Relaxed surfaces of V3Se4 (P63/m)

Miller indices refer to the conventional cell with roughly a = 9.7 Å, c = 3.4 Å. A slab's termination, or an adsorbate's site, needn't be the most stable one. Unless it was free, the lattice is the bulk crystal's, which may come from another functional.

A (12-31) slab (48 Se and 36 V atoms), relaxed in r2SCAN:
84
Lattice="10.3124 0 0 -2.0276 12.0372 0 0 0 30.4655" pbc="T T F"
Se 5.166 8.324 7.516
Se -1.063 8.929 7.974
Se 7.42 6.132 8.918
Se 8.364 2.764 9.135
V 0.936 9.731 9.073
Se 3.265 10.876 9.104
Se 4.664 2.189 9.21
V 3.805 8.538 9.322
V 6.857 8.637 9.355
V 6.77 0.943 9.451
V 6.312 3.919 9.468
Se 6.704 11.234 9.62
V -0.791 7.222 9.746
Se 1.638 7.722 10.302
Se -0.022 11.519 10.415
V 4.27 0.211 11.141
Se 5.181 7.983 11.185
Se 8.504 8.687 11.433
V 5.046 10.52 11.402
Se -0.757 5.305 11.549
V 8.039 3.292 11.648
V 7.277 6.359 11.556
Se 5.741 4.423 11.762
V 8.031 11.249 11.758
Se 6.672 1.019 11.898
V 0.637 9.551 11.968
Se -0.26 1.713 12.116
Se 2.834 10.371 12.747
Se 3.323 1.874 12.815
Se 6.415 10.448 13.505
V 5.561 2.581 13.647
Se -0.515 11.088 13.773
V 8.408 0.937 13.859
Se 0.47 7.763 13.921
V 9.286 5.78 14.045
V 8.474 8.808 14.049
Se 6.992 6.816 14.102
V 1.09 1.619 14.209
Se 7.952 3.492 14.244
V 3.894 -0.001 14.427
Se 0.99 4.148 14.518
Se 6.147 0.702 15.23
Se 4.579 4.297 15.233
Se 9.735 0.853 15.944
V 6.832 5.002 16.037
Se 2.774 1.509 16.219
V 9.636 3.382 16.254
V 0.224 8.23 16.414
Se 1.706 10.222 16.362
V -0.588 11.259 16.418
Se 8.228 9.276 16.542
V 2.316 4.065 16.604
Se 9.213 5.95 16.69
V 5.167 2.42 16.817
Se 2.282 6.591 16.958
Se 7.404 3.128 17.649
Se 5.864 6.667 17.717
Se 0.674 3.288 18.348
V 8.061 7.488 18.496
Se 4.053 3.981 18.565
Se 4.985 0.578 18.701
V 0.667 5.789 18.704
V 2.687 1.709 18.815
V 1.421 10.679 18.907
Se -0.857 11.733 18.914
Se 0.194 8.351 19.03
V 3.652 6.518 19.06
V 6.455 4.791 19.323
Se 3.517 9.055 19.278
Se 8.72 5.519 20.048
Se 7.06 9.317 20.161
V -0.823 9.817 20.717
Se 1.995 5.805 20.843
V 4.413 1.083 20.995
V 3.956 4.058 21.012
V 1.841 8.401 21.108
V 4.893 8.501 21.142
Se 2.361 2.238 21.328
Se 6.062 2.812 21.253
Se 5.434 6.162 21.362
V 7.762 7.307 21.39
Se 1.278 10.906 21.546
Se -0.552 8.109 22.489
Se 3.531 8.714 22.947

A (30-31) slab (48 Se and 36 V atoms, net moment 0.7 μB), relaxed in r2SCAN with the first 36 atoms held:
84
Lattice="9.7541 0 0 -4.9177 13.9048 0 0 0 28.7137" pbc="T T F"
Se -0.138 4.752 11.611
Se 3.471 4.839 11.704
V -1.285 7.123 11.716
Se -2.071 9.545 11.81
Se 6.667 3.157 12.48
V 5.881 5.579 12.574
Se 1.125 7.862 12.586
Se 4.733 7.949 12.679
V 1.72 3.413 12.897
V 5.467 10.423 12.939
Se -3.385 12.81 13
Se 3.047 10.895 13.502
V 2.86 6.387 13.605
V 3.949 13.282 13.563
Se -0.154 1.851 13.823
Se 3.455 1.938 13.916
V -1.301 4.221 13.927
Se -2.087 6.643 14.022
Se 6.651 0.256 14.692
V 5.865 2.678 14.786
Se 1.109 4.961 14.798
Se 4.718 5.048 14.891
V 1.704 0.512 15.109
V 5.451 7.521 15.151
Se -3.401 9.909 15.212
Se 3.032 7.994 15.714
V 2.844 3.486 15.817
V 3.933 10.381 15.775
Se 4.667 12.854 16.035
V 8.437 1.32 16.139
Se -1.479 12.942 16.128
Se 7.651 3.742 16.234
Se 1.717 11.259 16.903
Se 1.093 2.06 17.01
V 0.931 13.681 16.998
Se 4.702 2.147 17.103
Se 3.356 10.682 7.255
Se -3.031 9.091 8.039
Se 4.733 13.71 8.152
V 5.717 11.308 8.364
Se 1.45 4.571 8.465
V 1.92 9.283 8.612
V 0.469 2.339 8.731
Se 7.926 2.904 9.041
Se -0.1 7.639 9.174
V -0.78 5.189 9.328
V 3.076 12.166 9.305
Se -2.097 12.381 9.354
Se 3.497 7.693 9.495
V -1.29 9.979 9.585
Se 6.692 6.079 10.256
V 5.87 8.491 10.343
Se 1.09 10.829 10.291
Se 4.719 10.823 10.55
V 1.694 6.274 10.621
V -4.277 13.291 10.655
Se 1.518 1.769 10.818
V 8.802 2.283 11.338
Se 3.043 13.794 11.271
V 2.853 9.268 11.431
V -3.207 11.536 17.283
V 5.516 4.616 17.376
Se 6.357 7.01 17.442
Se 3.046 5.13 17.896
V 2.869 0.625 18.093
V 3.923 7.512 18.058
Se 4.681 9.981 18.164
Se -1.444 9.974 18.423
V 3.531 12.313 18.37
Se 7.626 0.82 18.458
V 0.936 10.825 19.129
Se -3.851 13.111 19.218
V 5.343 1.71 19.386
Se 1.743 8.423 19.359
V 6.325 8.637 19.409
Se -0.254 13.164 19.54
Se 6.392 3.995 19.673
V 4.094 4.56 19.982
V -2.274 11.52 20.102
Se 3.113 2.328 20.249
V 3.683 9.495 20.35
Se 4.667 7.094 20.561
Se 2.677 11.713 20.675
Se 6.044 10.122 21.458
